Relaxed structures from a DFT study of N at the Σ9 (221)[1-10] symmetric tilt grain boundary in fcc Rh

They can include metastable forms and reference structures, such as a clean host or a free molecule. Learned potentials proposed many of the starting structures, and made any amorphous part.

A periodic cell (NRh152), relaxed in r2SCAN with the first 24 atoms held:
153
Lattice="5.3749 8.0623 0 -5.3749 8.0623 0 0 0 24.6096" pbc="T T T"
Rh 0.672 2.05 0.546
Rh -2.016 10.112 0.546
Rh 0.672 10.112 0.546
Rh 3.359 10.112 0.546
Rh -0.672 4.211 1.101
Rh 2.016 4.21 1.101
Rh -0.672 12.273 1.101
Rh 2.016 12.273 1.101
Rh -2.016 6.545 1.684
Rh 0.672 6.545 1.684
Rh 3.359 6.545 1.684
Rh 0.672 14.607 1.684
Rh -0.672 2.514 22.925
Rh -3.359 10.576 22.925
Rh -0.672 10.576 22.925
Rh 2.016 10.576 22.925
Rh -4.703 8.241 23.508
Rh -2.016 8.241 23.508
Rh 0.672 8.241 23.508
Rh 3.359 8.241 23.508
Rh -3.359 6.081 24.064
Rh -0.672 6.081 24.064
Rh 2.016 6.081 24.064
Rh -0.672 14.143 24.064
Rh -3.361 8.728 2.361
Rh -0.672 8.728 2.362
Rh 2.014 8.727 2.363
Rh 4.702 8.728 2.361
Rh 0.671 2.918 3.007
Rh -2.016 10.979 3.008
Rh 0.671 10.979 3.008
Rh 3.359 10.979 3.008
Rh -3.359 5.16 3.603
Rh -0.672 5.162 3.604
Rh 2.015 5.162 3.604
Rh -0.673 13.223 3.603
Rh -4.704 7.378 4.238
Rh -2.017 7.382 4.24
Rh 0.67 7.385 4.241
Rh 3.358 7.381 4.24
Rh -0.674 1.559 4.887
Rh -3.359 9.622 4.886
Rh -0.674 9.625 4.896
Rh 2.015 9.625 4.896
Rh -2.016 3.819 5.514
Rh 0.672 3.817 5.506
Rh -2.015 11.881 5.514
Rh 0.672 11.881 5.512
Rh -3.359 6.031 6.147
Rh -0.675 6.041 6.142
Rh 2.018 6.041 6.142
Rh -0.673 14.095 6.147
Rh -4.704 8.253 6.765
Rh -2.02 8.265 6.77
Rh 0.67 8.265 6.774
Rh 3.36 8.265 6.77
Rh -0.663 2.45 7.387
Rh -3.368 10.512 7.388
Rh -0.673 10.519 7.393
Rh 2.017 10.52 7.392
Rh 0.671 4.701 8.006
Rh -2.011 4.688 8.06
Rh 0.672 12.749 8.052
Rh -2.02 12.751 8.058
Rh -3.358 6.909 8.67
Rh -0.677 6.923 8.669
Rh 2.02 6.923 8.669
Rh -0.674 14.971 8.67
Rh 0.671 1.059 9.25
Rh -2.019 9.174 9.284
Rh 0.671 9.168 9.277
Rh 3.363 9.175 9.283
Rh -0.662 11.414 9.947
Rh 2.004 11.413 9.947
Rh -0.714 3.343 9.958
Rh 2.057 3.344 9.956
Rh -2.046 5.555 10.627
Rh 0.671 5.621 10.599
Rh 3.388 5.554 10.626
Rh 0.671 13.591 10.63
Rh -3.344 7.84 11.159
Rh 4.686 7.841 11.158
Rh -0.668 7.873 11.172
Rh 2.011 7.873 11.17
N 0.672 3.763 11.315
Rh 0.67 1.825 11.83
Rh -1.995 9.998 11.787
Rh 0.67 10.03 11.769
Rh 3.335 9.997 11.787
Rh -3.369 6.029 12.867
Rh -0.703 6.076 12.875
Rh 2.041 6.076 12.875
Rh -0.668 14.091 12.867
Rh -2.028 3.866 13.409
Rh 0.67 3.887 13.361
Rh -2.006 11.928 13.408
Rh 0.67 11.924 13.407
Rh -0.692 1.54 14.031
Rh -3.348 9.602 14.031
Rh -0.669 9.601 14.016
Rh 2.005 9.601 14.017
Rh -4.705 7.411 14.684
Rh -2.022 7.411 14.688
Rh 0.67 7.408 14.688
Rh 3.362 7.41 14.688
Rh -3.362 5.157 15.331
Rh -0.671 5.158 15.322
Rh 2.013 5.158 15.322
Rh -0.671 13.219 15.331
Rh 0.67 2.917 15.918
Rh -2.018 10.977 15.929
Rh 0.67 10.976 15.932
Rh 3.358 10.978 15.929
Rh -0.674 8.748 16.565
Rh 2.016 8.748 16.565
Rh 4.703 8.75 16.563
Rh -3.361 8.75 16.563
Rh -2.017 6.503 17.221
Rh 0.671 6.501 17.217
Rh 3.358 6.503 17.221
Rh 0.671 14.567 17.218
Rh -0.674 4.242 17.831
Rh 2.012 4.242 17.831
Rh -0.675 12.307 17.836
Rh 2.013 12.306 17.836
Rh 0.67 2.023 18.479
Rh -2.018 10.087 18.467
Rh 0.67 10.085 18.467
Rh 3.359 10.087 18.467
Rh -3.359 7.865 19.098
Rh -0.672 7.866 19.098
Rh 2.015 7.865 19.098
Rh 4.703 7.865 19.098
Rh -2.017 5.605 19.713
Rh 0.67 5.604 19.711
Rh 3.357 5.605 19.713
Rh 0.67 13.669 19.713
Rh -0.675 3.367 20.371
Rh 2.014 3.366 20.372
Rh -0.674 11.428 20.371
Rh 2.013 11.428 20.371
Rh 0.671 1.138 21.002
Rh -2.016 9.201 21.003
Rh 0.671 9.201 21.002
Rh 3.357 9.202 21.003
Rh -3.361 6.953 21.602
Rh -0.674 6.953 21.6
Rh 2.014 6.953 21.6
Rh -0.673 15.016 21.602
Rh -2.017 4.701 22.25
Rh -2.017 12.764 22.25
Rh 0.67 12.764 22.25
Rh 0.67 4.702 22.25

A periodic cell (NRh152), relaxed in r2SCAN with the first 24 atoms held:
153
Lattice="5.3749 8.0623 0 -5.3749 8.0623 0 0 0 24.6096" pbc="T T T"
Rh 0.672 2.05 0.546
Rh -2.016 10.112 0.546
Rh 0.672 10.112 0.546
Rh 3.359 10.112 0.546
Rh -0.672 4.211 1.101
Rh 2.016 4.21 1.101
Rh -0.672 12.273 1.101
Rh 2.016 12.273 1.101
Rh -2.016 6.545 1.684
Rh 0.672 6.545 1.684
Rh 3.359 6.545 1.684
Rh 0.672 14.607 1.684
Rh -0.672 2.514 22.925
Rh -3.359 10.576 22.925
Rh -0.672 10.576 22.925
Rh 2.016 10.576 22.925
Rh -4.703 8.241 23.508
Rh -2.016 8.241 23.508
Rh 0.672 8.241 23.508
Rh 3.359 8.241 23.508
Rh -3.359 6.081 24.064
Rh -0.672 6.081 24.064
Rh 2.016 6.081 24.064
Rh -0.672 14.143 24.064
Rh -3.36 8.728 2.363
Rh -0.673 8.726 2.361
Rh 2.014 8.727 2.364
Rh 4.702 8.726 2.362
Rh 0.673 2.917 3.009
Rh -2.017 10.98 3.009
Rh 0.671 10.979 3.009
Rh 3.359 10.979 3.009
Rh -3.36 5.16 3.604
Rh -0.671 5.16 3.604
Rh 2.015 5.162 3.607
Rh -0.673 13.223 3.604
Rh -4.706 7.379 4.241
Rh -2.016 7.379 4.242
Rh 0.67 7.383 4.243
Rh 3.358 7.383 4.243
Rh -0.671 1.561 4.895
Rh -3.36 9.621 4.884
Rh -0.674 9.624 4.895
Rh 2.015 9.623 4.898
Rh -2.014 3.819 5.512
Rh 0.675 3.817 5.517
Rh -2.018 11.879 5.517
Rh 0.672 11.881 5.512
Rh -3.36 6.035 6.146
Rh 2.015 6.037 6.145
Rh -0.673 14.097 6.15
Rh -0.672 6.034 6.15
Rh -4.699 8.263 6.766
Rh -2.022 8.263 6.766
Rh 0.668 8.26 6.775
Rh 3.361 8.259 6.776
Rh -0.669 2.454 7.389
Rh -3.359 10.516 7.406
Rh -0.674 10.515 7.39
Rh 2.016 10.519 7.39
Rh -2.017 12.745 8.049
Rh -2.014 4.687 8.054
Rh 0.673 4.682 8.051
Rh 0.671 12.75 8.053
Rh -3.359 6.907 8.674
Rh -0.674 6.909 8.676
Rh 2.016 6.927 8.665
Rh -0.67 14.971 8.676
Rh 0.674 1.097 9.27
Rh -2.017 9.159 9.27
Rh 0.668 9.169 9.275
Rh 3.363 9.17 9.276
Rh -0.691 3.332 9.932
Rh -0.653 11.396 9.931
Rh 2.015 11.412 9.94
Rh 2.016 3.33 10.032
Rh -2.016 5.522 10.627
Rh 0.649 5.564 10.602
Rh 3.383 5.563 10.602
Rh 0.672 13.585 10.626
Rh -3.359 7.839 11.158
Rh -0.658 7.849 11.159
Rh 4.689 7.848 11.158
Rh 2.015 7.931 11.164
Rh 0.644 1.876 11.774
N 2.006 4.418 11.831
Rh -1.992 9.94 11.773
Rh 0.664 10.033 11.767
Rh 3.365 10.033 11.767
Rh -3.361 6.031 12.858
Rh -0.71 6.061 12.874
Rh 2.015 6.173 12.881
Rh -0.638 14.123 12.873
Rh 0.667 3.861 13.343
Rh -2.016 11.926 13.342
Rh -2.015 3.867 13.402
Rh 0.667 11.931 13.402
Rh -0.68 1.549 14.015
Rh -3.364 9.594 14.008
Rh -0.671 9.61 14.014
Rh 2.011 9.601 14.002
Rh -4.701 7.415 14.688
Rh -2.02 7.416 14.687
Rh 0.657 7.416 14.693
Rh 3.371 7.417 14.693
Rh -3.361 5.156 15.325
Rh -0.661 5.151 15.316
Rh -0.686 13.214 15.317
Rh 2.013 5.171 15.355
Rh 0.674 2.919 15.918
Rh -2.021 10.981 15.918
Rh 0.67 10.979 15.927
Rh 3.357 10.98 15.927
Rh -3.36 8.752 16.558
Rh -0.678 8.756 16.564
Rh 2.015 8.757 16.564
Rh 4.707 8.756 16.564
Rh -2.017 6.505 17.217
Rh 0.667 6.51 17.22
Rh 3.362 6.51 17.22
Rh 0.672 14.568 17.217
Rh -0.674 4.246 17.83
Rh 2.013 4.244 17.833
Rh -0.675 12.308 17.829
Rh 2.013 12.309 17.832
Rh 0.672 2.028 18.469
Rh -2.019 10.091 18.47
Rh 0.67 10.09 18.465
Rh 3.359 10.089 18.465
Rh -3.359 7.867 19.096
Rh -0.673 7.869 19.097
Rh 2.015 7.869 19.097
Rh 4.703 7.868 19.097
Rh -2.017 5.606 19.711
Rh 0.67 5.607 19.711
Rh 3.357 5.608 19.712
Rh 0.669 13.669 19.711
Rh -0.674 3.368 20.37
Rh 2.014 3.369 20.37
Rh -0.673 11.43 20.37
Rh 2.014 11.43 20.37
Rh 0.67 1.141 21.001
Rh -2.017 9.204 21.001
Rh 0.67 9.203 21.001
Rh 3.358 9.203 21.001
Rh -3.361 6.955 21.6
Rh -0.674 6.955 21.6
Rh 2.014 6.955 21.6
Rh -0.673 15.017 21.6
Rh -2.017 4.703 22.249
Rh 0.67 4.703 22.25
Rh -2.017 12.765 22.249
Rh 0.671 12.765 22.249

A periodic cell (NRh152), relaxed in r2SCAN with the first 24 atoms held:
153
Lattice="5.3749 8.0623 0 -5.3749 8.0623 0 0 0 24.6096" pbc="T T T"
Rh 0.672 2.05 0.546
Rh -2.016 10.112 0.546
Rh 0.672 10.112 0.546
Rh 3.359 10.112 0.546
Rh -0.672 4.211 1.101
Rh 2.016 4.21 1.101
Rh -0.672 12.273 1.101
Rh 2.016 12.273 1.101
Rh -2.016 6.545 1.684
Rh 0.672 6.545 1.684
Rh 3.359 6.545 1.684
Rh 0.672 14.607 1.684
Rh -0.672 2.514 22.925
Rh -3.359 10.576 22.925
Rh -0.672 10.576 22.925
Rh 2.016 10.576 22.925
Rh -4.703 8.241 23.508
Rh -2.016 8.241 23.508
Rh 0.672 8.241 23.508
Rh 3.359 8.241 23.508
Rh -3.359 6.081 24.064
Rh -0.672 6.081 24.064
Rh 2.016 6.081 24.064
Rh -0.672 14.143 24.064
Rh -3.36 8.728 2.361
Rh -0.672 8.727 2.36
Rh 2.014 8.729 2.362
Rh 4.702 8.727 2.36
Rh 0.67 2.919 3.007
Rh -2.015 10.981 3.008
Rh 0.671 10.98 3.009
Rh 3.358 10.98 3.009
Rh -3.36 5.162 3.603
Rh -0.672 5.163 3.603
Rh 2.015 5.162 3.606
Rh -0.672 13.225 3.604
Rh -4.706 7.384 4.24
Rh -2.016 7.383 4.24
Rh 0.67 7.385 4.24
Rh 3.358 7.385 4.24
Rh -0.67 1.565 4.894
Rh -3.36 9.622 4.876
Rh -0.676 9.627 4.894
Rh 2.015 9.626 4.896
Rh -2.014 3.822 5.511
Rh 0.675 3.819 5.513
Rh -2.018 11.881 5.513
Rh 0.671 11.885 5.511
Rh -3.359 6.037 6.145
Rh -0.672 6.039 6.145
Rh 2.015 6.042 6.141
Rh -0.673 14.102 6.145
Rh -4.702 8.265 6.771
Rh -2.018 8.265 6.771
Rh 0.67 8.266 6.771
Rh 3.359 8.266 6.772
Rh -0.669 2.46 7.39
Rh -3.359 10.516 7.402
Rh -0.673 10.522 7.391
Rh 2.016 10.521 7.391
Rh 0.672 4.69 8.048
Rh -2.015 12.753 8.047
Rh -2.016 4.691 8.051
Rh 0.674 12.755 8.05
Rh -3.359 6.91 8.668
Rh -0.675 6.921 8.668
Rh 2.016 6.925 8.669
Rh -0.669 14.983 8.669
Rh 0.671 1.089 9.265
Rh -2.015 9.151 9.265
Rh 0.669 9.172 9.277
Rh 3.362 9.173 9.278
Rh -0.696 3.356 9.925
Rh -0.647 11.418 9.924
Rh 2.015 11.414 9.945
Rh 2.016 3.41 9.967
Rh -2.017 5.535 10.624
Rh 0.66 5.585 10.586
Rh 3.37 5.586 10.586
Rh 0.672 13.597 10.624
Rh -3.36 7.812 11.142
Rh -0.656 7.848 11.157
Rh 4.687 7.848 11.157
Rh 2.015 7.899 11.168
Rh 0.635 1.891 11.793
Rh -1.982 9.953 11.792
Rh 0.658 10.026 11.761
Rh 3.37 10.026 11.762
N 2.014 3.342 11.944
Rh -3.362 6.016 12.86
Rh -0.677 6.037 12.854
Rh 2.013 6.109 12.859
Rh -0.671 14.099 12.854
Rh -2.008 3.86 13.408
Rh 0.671 3.88 13.409
Rh -2.02 11.943 13.408
Rh 0.66 11.923 13.407
Rh -0.688 1.523 14.021
Rh -0.665 9.586 14.021
Rh 2.011 9.601 13.997
Rh -3.364 9.569 14.067
Rh -4.703 7.397 14.684
Rh -2.019 7.397 14.684
Rh 0.665 7.409 14.684
Rh 3.362 7.409 14.684
Rh -3.361 5.146 15.326
Rh -0.662 5.151 15.317
Rh 2.014 5.178 15.349
Rh -0.685 13.214 15.318
Rh 0.669 2.908 15.942
Rh -2.016 10.97 15.942
Rh 0.669 10.971 15.927
Rh 3.358 10.972 15.927
Rh -3.36 8.739 16.572
Rh -0.674 8.741 16.566
Rh 2.014 8.746 16.56
Rh 4.703 8.741 16.566
Rh -2.022 6.5 17.225
Rh 0.666 6.503 17.22
Rh 3.363 6.502 17.22
Rh 0.675 14.563 17.225
Rh -0.677 4.242 17.832
Rh 2.013 4.242 17.837
Rh -0.673 12.305 17.832
Rh 2.012 12.304 17.834
Rh 0.67 2.022 18.472
Rh -2.017 10.084 18.472
Rh 0.67 10.084 18.465
Rh 3.358 10.084 18.465
Rh -3.36 7.864 19.106
Rh -0.672 7.865 19.101
Rh 2.015 7.865 19.096
Rh 4.702 7.864 19.1
Rh -2.018 5.604 19.715
Rh 0.669 5.605 19.712
Rh 3.358 5.605 19.713
Rh 0.67 13.666 19.715
Rh -0.674 3.364 20.37
Rh 2.013 3.366 20.372
Rh -0.674 11.427 20.371
Rh 2.013 11.426 20.37
Rh 0.67 1.139 21.003
Rh -2.017 9.201 21.003
Rh 0.671 9.201 21.002
Rh 3.358 9.201 21.002
Rh -3.361 6.952 21.605
Rh -0.674 6.953 21.602
Rh 2.014 6.953 21.6
Rh -0.673 15.015 21.602
Rh -2.018 4.701 22.25
Rh 0.67 4.702 22.249
Rh -2.017 12.764 22.249
Rh 0.671 12.763 22.25

A periodic cell (NRh152), relaxed in r2SCAN with the first 24 atoms held:
153
Lattice="5.3749 8.0623 0 -5.3749 8.0623 0 0 0 24.6096" pbc="T T T"
Rh 0.672 2.05 0.546
Rh -2.016 10.112 0.546
Rh 0.672 10.112 0.546
Rh 3.359 10.112 0.546
Rh -0.672 4.211 1.101
Rh 2.016 4.21 1.101
Rh -0.672 12.273 1.101
Rh 2.016 12.273 1.101
Rh -2.016 6.545 1.684
Rh 0.672 6.545 1.684
Rh 3.359 6.545 1.684
Rh 0.672 14.607 1.684
Rh -0.672 2.514 22.925
Rh -3.359 10.576 22.925
Rh -0.672 10.576 22.925
Rh 2.016 10.576 22.925
Rh -4.703 8.241 23.508
Rh -2.016 8.241 23.508
Rh 0.672 8.241 23.508
Rh 3.359 8.241 23.508
Rh -3.359 6.081 24.064
Rh -0.672 6.081 24.064
Rh 2.016 6.081 24.064
Rh -0.672 14.143 24.064
Rh -3.361 8.727 2.356
Rh -0.672 8.727 2.352
Rh 2.016 8.727 2.356
Rh 4.702 8.728 2.358
Rh 0.671 2.917 3.006
Rh -2.016 10.979 3.005
Rh 0.672 10.979 3.005
Rh 3.358 10.979 3.006
Rh -3.359 5.163 3.6
Rh -0.672 5.162 3.598
Rh 2.015 5.164 3.6
Rh -0.672 13.227 3.6
Rh -4.705 7.386 4.237
Rh -2.017 7.387 4.229
Rh 0.67 7.386 4.23
Rh 3.358 7.386 4.237
Rh -0.673 1.563 4.892
Rh -3.361 9.624 4.889
Rh -0.673 9.622 4.885
Rh 2.016 9.624 4.889
Rh -2.014 3.823 5.504
Rh 0.672 3.823 5.504
Rh -2.015 11.884 5.502
Rh 0.672 11.885 5.502
Rh -3.359 6.041 6.137
Rh -0.672 6.042 6.129
Rh 2.015 6.041 6.136
Rh -0.672 14.104 6.14
Rh -4.706 8.261 6.771
Rh -2.02 8.257 6.761
Rh 0.674 8.257 6.76
Rh 3.361 8.261 6.77
Rh -0.671 2.459 7.384
Rh -3.362 10.521 7.377
Rh -0.671 10.512 7.366
Rh 2.02 10.521 7.378
Rh -2.011 4.698 8.038
Rh 0.67 4.698 8.038
Rh -2.017 12.759 8.035
Rh 0.675 12.759 8.035
Rh -3.361 6.915 8.673
Rh -0.672 6.913 8.664
Rh 2.018 6.915 8.672
Rh -0.672 14.978 8.681
Rh -2.016 9.156 9.248
Rh 0.674 9.155 9.247
Rh 0.67 1.107 9.27
Rh 3.362 9.169 9.269
Rh -0.672 3.359 9.925
Rh 2.002 3.367 9.903
Rh -0.672 11.415 9.861
Rh 2.03 11.429 9.904
Rh -2.018 5.539 10.619
Rh 0.671 5.539 10.619
Rh 3.363 5.536 10.614
Rh 0.667 13.599 10.614
Rh -0.672 7.834 11.138
Rh -3.371 7.862 11.159
Rh 2.028 7.862 11.158
Rh 4.703 7.883 11.173
Rh -2.089 10.031 11.687
Rh 0.742 10.029 11.687
Rh 3.362 10.039 11.75
Rh 0.666 1.976 11.75
N -0.673 10.883 12.747
Rh -0.674 6.041 12.864
Rh -3.34 6.062 12.859
Rh 1.993 6.062 12.858
Rh -0.674 14.132 12.855
Rh -2.006 3.869 13.417
Rh 0.659 3.869 13.417
Rh -2.13 11.982 13.434
Rh 0.783 11.982 13.432
Rh -0.676 1.535 13.987
Rh -3.405 9.581 14.011
Rh 2.054 9.581 14.011
Rh -0.676 9.477 14.052
Rh -4.709 7.403 14.687
Rh -2.025 7.391 14.712
Rh 0.678 7.392 14.712
Rh 3.361 7.403 14.687
Rh -3.358 5.164 15.34
Rh -0.672 5.151 15.34
Rh 2.012 5.164 15.341
Rh -0.673 13.231 15.349
Rh 0.669 2.907 15.931
Rh -2.021 10.966 15.949
Rh 0.674 10.965 15.949
Rh 3.358 10.97 15.932
Rh -3.363 8.743 16.571
Rh -0.674 8.733 16.594
Rh 2.016 8.743 16.572
Rh 4.702 8.745 16.565
Rh -2.011 6.506 17.244
Rh 0.665 6.505 17.244
Rh 3.356 6.5 17.226
Rh 0.674 14.563 17.225
Rh -0.674 4.24 17.838
Rh 2.01 4.244 17.839
Rh -0.674 12.301 17.839
Rh 2.016 12.306 17.839
Rh 0.669 2.022 18.469
Rh -2.017 10.081 18.476
Rh 0.67 10.081 18.476
Rh 3.359 10.084 18.47
Rh -3.364 7.864 19.107
Rh -0.673 7.863 19.127
Rh 2.019 7.865 19.107
Rh 4.703 7.865 19.101
Rh -2.017 5.601 19.721
Rh 0.67 5.601 19.722
Rh 3.358 5.603 19.716
Rh 0.669 13.665 19.717
Rh -0.674 3.363 20.376
Rh 2.013 3.364 20.375
Rh -0.674 11.426 20.374
Rh 2.013 11.426 20.375
Rh 0.669 1.138 21.005
Rh -2.019 9.201 21.009
Rh 0.672 9.201 21.009
Rh 3.359 9.201 21.005
Rh -0.674 6.95 21.61
Rh -3.362 6.952 21.604
Rh 2.015 6.952 21.604
Rh -0.673 15.015 21.602
Rh -2.018 4.699 22.255
Rh 0.671 4.699 22.255
Rh -2.017 12.764 22.252
Rh 0.67 12.763 22.252

A periodic cell (NRh152), relaxed in r2SCAN with the first 24 atoms held:
153
Lattice="5.3749 8.0623 0 -5.3749 8.0623 0 0 0 24.6096" pbc="T T T"
Rh 0.672 2.05 0.546
Rh -2.016 10.112 0.546
Rh 0.672 10.112 0.546
Rh 3.359 10.112 0.546
Rh -0.672 4.211 1.101
Rh 2.016 4.21 1.101
Rh -0.672 12.273 1.101
Rh 2.016 12.273 1.101
Rh -2.016 6.545 1.684
Rh 0.672 6.545 1.684
Rh 3.359 6.545 1.684
Rh 0.672 14.607 1.684
Rh -0.672 2.514 22.925
Rh -3.359 10.576 22.925
Rh -0.672 10.576 22.925
Rh 2.016 10.576 22.925
Rh -4.703 8.241 23.508
Rh -2.016 8.241 23.508
Rh 0.672 8.241 23.508
Rh 3.359 8.241 23.508
Rh -3.359 6.081 24.064
Rh -0.672 6.081 24.064
Rh 2.016 6.081 24.064
Rh -0.672 14.143 24.064
Rh -3.36 8.732 2.353
Rh -0.673 8.732 2.356
Rh 2.014 8.733 2.357
Rh 4.703 8.732 2.353
Rh 0.672 2.924 3.002
Rh -2.016 10.988 3.002
Rh 0.671 10.988 3.004
Rh 3.359 10.987 3.002
Rh -3.36 5.171 3.599
Rh -0.672 5.173 3.597
Rh 2.016 5.173 3.596
Rh -0.671 13.234 3.599
Rh -4.704 7.396 4.232
Rh -2.018 7.397 4.233
Rh 0.671 7.398 4.236
Rh 3.359 7.397 4.232
Rh -0.672 1.578 4.883
Rh -3.361 9.64 4.883
Rh -0.673 9.639 4.887
Rh 2.016 9.639 4.887
Rh -2.014 3.836 5.5
Rh 0.673 3.838 5.493
Rh -2.016 11.899 5.5
Rh 0.673 11.898 5.504
Rh -3.36 6.055 6.133
Rh -0.673 6.059 6.13
Rh 2.017 6.059 6.13
Rh -0.672 14.117 6.133
Rh -4.703 8.273 6.762
Rh -2.023 8.286 6.755
Rh 0.671 8.284 6.764
Rh 3.365 8.285 6.755
Rh -0.668 2.473 7.371
Rh -3.361 10.536 7.372
Rh -0.673 10.542 7.378
Rh 2.018 10.543 7.379
Rh -2.014 4.716 8.032
Rh 0.672 4.712 8.01
Rh -2.016 12.779 8.031
Rh 0.672 12.779 8.039
Rh -3.362 6.942 8.667
Rh -0.681 6.949 8.656
Rh 2.026 6.949 8.656
Rh -0.669 15.004 8.667
Rh 0.672 1.117 9.258
Rh -2.026 9.197 9.262
Rh 0.672 9.206 9.255
Rh 3.371 9.197 9.261
Rh -0.674 3.365 9.904
Rh 2.018 3.365 9.904
Rh -0.675 11.446 9.92
Rh 2.02 11.446 9.92
Rh 0.671 5.574 10.505
Rh -2.053 5.575 10.571
Rh 3.395 5.574 10.572
Rh 0.671 13.626 10.618
Rh -0.68 7.968 11.136
Rh 2.025 7.968 11.135
Rh -3.353 7.887 11.19
Rh 4.698 7.886 11.189
Rh 0.67 1.954 11.737
Rh -2.027 10.077 11.746
Rh 0.671 10.082 11.746
Rh 3.368 10.077 11.747
N 0.671 5.035 12.332
Rh -0.759 6.185 12.834
Rh 2.099 6.187 12.833
Rh -3.362 6.013 12.86
Rh -0.674 14.075 12.86
Rh -2.031 3.831 13.446
Rh -2.003 11.894 13.445
Rh 0.671 11.915 13.416
Rh 0.671 3.646 13.562
Rh -0.684 1.457 13.987
Rh -3.354 9.517 13.987
Rh -0.678 9.558 13.986
Rh 2.015 9.559 13.986
Rh -4.704 7.365 14.709
Rh -2.031 7.375 14.735
Rh 0.67 7.399 14.738
Rh 3.372 7.375 14.735
Rh -3.357 5.126 15.337
Rh -0.675 13.188 15.338
Rh -0.668 5.127 15.353
Rh 2.011 5.128 15.353
Rh -2.023 10.937 15.929
Rh 0.67 10.938 15.92
Rh 3.363 10.938 15.929
Rh 0.67 2.858 15.995
Rh -3.366 8.721 16.592
Rh -0.679 8.727 16.579
Rh 2.022 8.727 16.579
Rh 4.708 8.721 16.592
Rh -2.017 6.48 17.239
Rh 0.671 6.483 17.232
Rh 3.36 6.479 17.24
Rh 0.671 14.537 17.234
Rh -0.674 4.217 17.849
Rh 2.013 4.216 17.849
Rh -0.675 12.279 17.837
Rh 2.013 12.28 17.837
Rh 0.67 1.992 18.517
Rh -2.018 10.066 18.476
Rh 0.671 10.069 18.47
Rh 3.359 10.066 18.476
Rh -3.359 7.843 19.116
Rh -0.672 7.849 19.108
Rh 2.016 7.849 19.108
Rh 4.702 7.843 19.116
Rh -2.018 5.586 19.722
Rh 0.67 5.589 19.721
Rh 3.357 5.585 19.723
Rh 0.67 13.645 19.718
Rh -0.675 3.354 20.381
Rh 2.015 3.353 20.381
Rh -0.674 11.414 20.376
Rh 2.014 11.414 20.377
Rh 0.671 1.124 21.022
Rh -2.015 9.191 21.011
Rh 0.671 9.191 21.005
Rh 3.357 9.191 21.011
Rh -3.361 6.94 21.606
Rh -0.673 6.944 21.603
Rh 2.014 6.944 21.603
Rh -0.673 15.002 21.607
Rh -2.018 4.696 22.258
Rh 0.67 4.697 22.258
Rh -2.016 12.758 22.257
Rh 0.67 12.756 22.257
